Relaxed crystal structures

Mn3Sb (Pm-3m), relaxed in r2SCAN:
{"group": "Pm-3m", "cell": {"a": 4.022}, "sites": [["Mn", "3c", 0, 0.5, 0.5], ["Sb", "1a", 0, 0, 0]]}

Mn3Sn (Pm-3m), relaxed in r2SCAN:
{"group": "Pm-3m", "cell": {"a": 4.079}, "sites": [["Mn", "3c", 0, 0.5, 0.5], ["Sn", "1a", 0, 0, 0]]}
